Relaxed structures: Ta8Ru3Zn

In Ta8Ru3Zn, every Zn atom was replaced by Mg, Cu, Cd or In. Each began in the structure of Ta8Ru3Zn, and the atoms and the lattice relaxed within its symmetry.

Ta8Ru3Zn (P4/mmm), relaxed in r2SCAN+SOC (our DFT code):
{"group": "P4/mmm", "cell": {"a": 3.204, "c": 19.272}, "sites": [["Ru", "1a", 0, 0, 0], ["Ru", "2h", 0.5, 0.5, 0.2513], ["Ta", "2g", 0, 0, 0.1702], ["Ta", "2g", 0, 0, 0.3341], ["Ta", "2h", 0.5, 0.5, 0.082], ["Ta", "2h", 0.5, 0.5, 0.4211], ["Zn", "1b", 0, 0, 0.5]]}

Ta8Ru3Mg (P4/mmm), unstable to distortion according to a learned potential, relaxed in PBEsol (our DFT code):
{"group": "P4/mmm", "cell": {"a": 3.188, "c": 19.729}, "sites": [["Mg", "1b", 0, 0, 0.5], ["Ru", "1a", 0, 0, 0], ["Ru", "2h", 0.5, 0.5, 0.2434], ["Ta", "2g", 0, 0, 0.1652], ["Ta", "2g", 0, 0, 0.3243], ["Ta", "2h", 0.5, 0.5, 0.0794], ["Ta", "2h", 0.5, 0.5, 0.4072]]}

Ta8Ru3Mg (P4/mmm), unstable to distortion according to a learned potential, relaxed in BEEF-vdW (VASP):
{"group": "P4/mmm", "cell": {"a": 3.226, "c": 19.966}, "sites": [["Mg", "1b", 0, 0, 0.5], ["Ru", "1a", 0, 0, 0], ["Ru", "2h", 0.5, 0.5, 0.244], ["Ta", "2g", 0, 0, 0.1654], ["Ta", "2g", 0, 0, 0.325], ["Ta", "2h", 0.5, 0.5, 0.0797], ["Ta", "2h", 0.5, 0.5, 0.4081]]}

Ta8Ru3Mg (P4/mmm), unstable to distortion according to a learned potential, relaxed in r2SCAN+SOC (our DFT code):
{"group": "P4/mmm", "cell": {"a": 3.191, "c": 20.02}, "sites": [["Mg", "1b", 0, 0, 0.5], ["Ru", "1a", 0, 0, 0], ["Ru", "2h", 0.5, 0.5, 0.2429], ["Ta", "2g", 0, 0, 0.1647], ["Ta", "2g", 0, 0, 0.323], ["Ta", "2h", 0.5, 0.5, 0.0793], ["Ta", "2h", 0.5, 0.5, 0.4068]]}

Ta8Ru3Cu (P4/mmm), relaxed in PBEsol (our DFT code):
{"group": "P4/mmm", "cell": {"a": 3.18, "c": 19.107}, "sites": [["Cu", "1b", 0, 0, 0.5], ["Ru", "1a", 0, 0, 0], ["Ru", "2h", 0.5, 0.5, 0.2519], ["Ta", "2g", 0, 0, 0.1705], ["Ta", "2g", 0, 0, 0.335], ["Ta", "2h", 0.5, 0.5, 0.0822], ["Ta", "2h", 0.5, 0.5, 0.4237]]}

Ta8Ru3Cu (P4/mmm), relaxed in BEEF-vdW (VASP):
{"group": "P4/mmm", "cell": {"a": 3.214, "c": 19.427}, "sites": [["Cu", "1b", 0, 0, 0.5], ["Ru", "1a", 0, 0, 0], ["Ru", "2h", 0.5, 0.5, 0.2515], ["Ta", "2g", 0, 0, 0.1701], ["Ta", "2g", 0, 0, 0.3344], ["Ta", "2h", 0.5, 0.5, 0.0821], ["Ta", "2h", 0.5, 0.5, 0.423]]}

Ta8Ru3Cu (P4/mmm), relaxed in r2SCAN+SOC (our DFT code):
{"group": "P4/mmm", "cell": {"a": 3.184, "c": 19.362}, "sites": [["Cu", "1b", 0, 0, 0.5], ["Ru", "1a", 0, 0, 0], ["Ru", "2h", 0.5, 0.5, 0.2517], ["Ta", "2g", 0, 0, 0.1703], ["Ta", "2g", 0, 0, 0.3343], ["Ta", "2h", 0.5, 0.5, 0.082], ["Ta", "2h", 0.5, 0.5, 0.4235]]}

Ta8Ru3Cd (P4/mmm), unstable to distortion according to a learned potential, relaxed in PBEsol (our DFT code):
{"group": "P4/mmm", "cell": {"a": 3.188, "c": 19.8}, "sites": [["Cd", "1b", 0, 0, 0.5], ["Ru", "1a", 0, 0, 0], ["Ru", "2h", 0.5, 0.5, 0.2426], ["Ta", "2g", 0, 0, 0.1641], ["Ta", "2g", 0, 0, 0.3222], ["Ta", "2h", 0.5, 0.5, 0.0792], ["Ta", "2h", 0.5, 0.5, 0.4063]]}

Ta8Ru3Cd (P4/mmm), unstable to distortion according to a learned potential, relaxed in BEEF-vdW (VASP):
{"group": "P4/mmm", "cell": {"a": 3.217, "c": 20.26}, "sites": [["Cd", "1b", 0, 0, 0.5], ["Ru", "1a", 0, 0, 0], ["Ru", "2h", 0.5, 0.5, 0.2412], ["Ta", "2g", 0, 0, 0.163], ["Ta", "2g", 0, 0, 0.3203], ["Ta", "2h", 0.5, 0.5, 0.0788], ["Ta", "2h", 0.5, 0.5, 0.4039]]}

Ta8Ru3Cd (P4/mmm), unstable to distortion according to a learned potential, relaxed in r2SCAN+SOC (our DFT code):
{"group": "P4/mmm", "cell": {"a": 3.186, "c": 20.17}, "sites": [["Cd", "1b", 0, 0, 0.5], ["Ru", "1a", 0, 0, 0], ["Ru", "2h", 0.5, 0.5, 0.2418], ["Ta", "2g", 0, 0, 0.1634], ["Ta", "2g", 0, 0, 0.3204], ["Ta", "2h", 0.5, 0.5, 0.0789], ["Ta", "2h", 0.5, 0.5, 0.4054]]}

Ta8Ru3In (P4/mmm), relaxed in PBEsol (our DFT code):
{"group": "P4/mmm", "cell": {"a": 3.198, "c": 19.785}, "sites": [["In", "1b", 0, 0, 0.5], ["Ru", "1a", 0, 0, 0], ["Ru", "2h", 0.5, 0.5, 0.2419], ["Ta", "2g", 0, 0, 0.164], ["Ta", "2g", 0, 0, 0.322], ["Ta", "2h", 0.5, 0.5, 0.079], ["Ta", "2h", 0.5, 0.5, 0.4039]]}

Ta8Ru3In (P4/mmm), relaxed in BEEF-vdW (VASP):
{"group": "P4/mmm", "cell": {"a": 3.192, "c": 20.784}, "sites": [["In", "1b", 0, 0, 0.5], ["Ru", "1a", 0, 0, 0], ["Ru", "2h", 0.5, 0.5, 0.2369], ["Ta", "2g", 0, 0, 0.1604], ["Ta", "2g", 0, 0, 0.3144], ["Ta", "2h", 0.5, 0.5, 0.0775], ["Ta", "2h", 0.5, 0.5, 0.3983]]}

Ta8Ru3In (P4/mmm), relaxed in r2SCAN+SOC (our DFT code):
{"group": "P4/mmm", "cell": {"a": 3.185, "c": 20.333}, "sites": [["In", "1b", 0, 0, 0.5], ["Ru", "1a", 0, 0, 0], ["Ru", "2h", 0.5, 0.5, 0.2398], ["Ta", "2g", 0, 0, 0.1624], ["Ta", "2g", 0, 0, 0.3182], ["Ta", "2h", 0.5, 0.5, 0.0784], ["Ta", "2h", 0.5, 0.5, 0.4019]]}

Ta8Ru3In (P4/mmm), relaxed in HSE06 (our DFT code):
{"group": "P4/mmm", "cell": {"a": 3.185, "c": 20.26}, "sites": [["In", "1b", 0, 0, 0.5], ["Ru", "1a", 0, 0, 0], ["Ru", "2h", 0.5, 0.5, 0.2406], ["Ta", "2g", 0, 0, 0.1633], ["Ta", "2g", 0, 0, 0.3202], ["Ta", "2h", 0.5, 0.5, 0.0789], ["Ta", "2h", 0.5, 0.5, 0.4022]]}
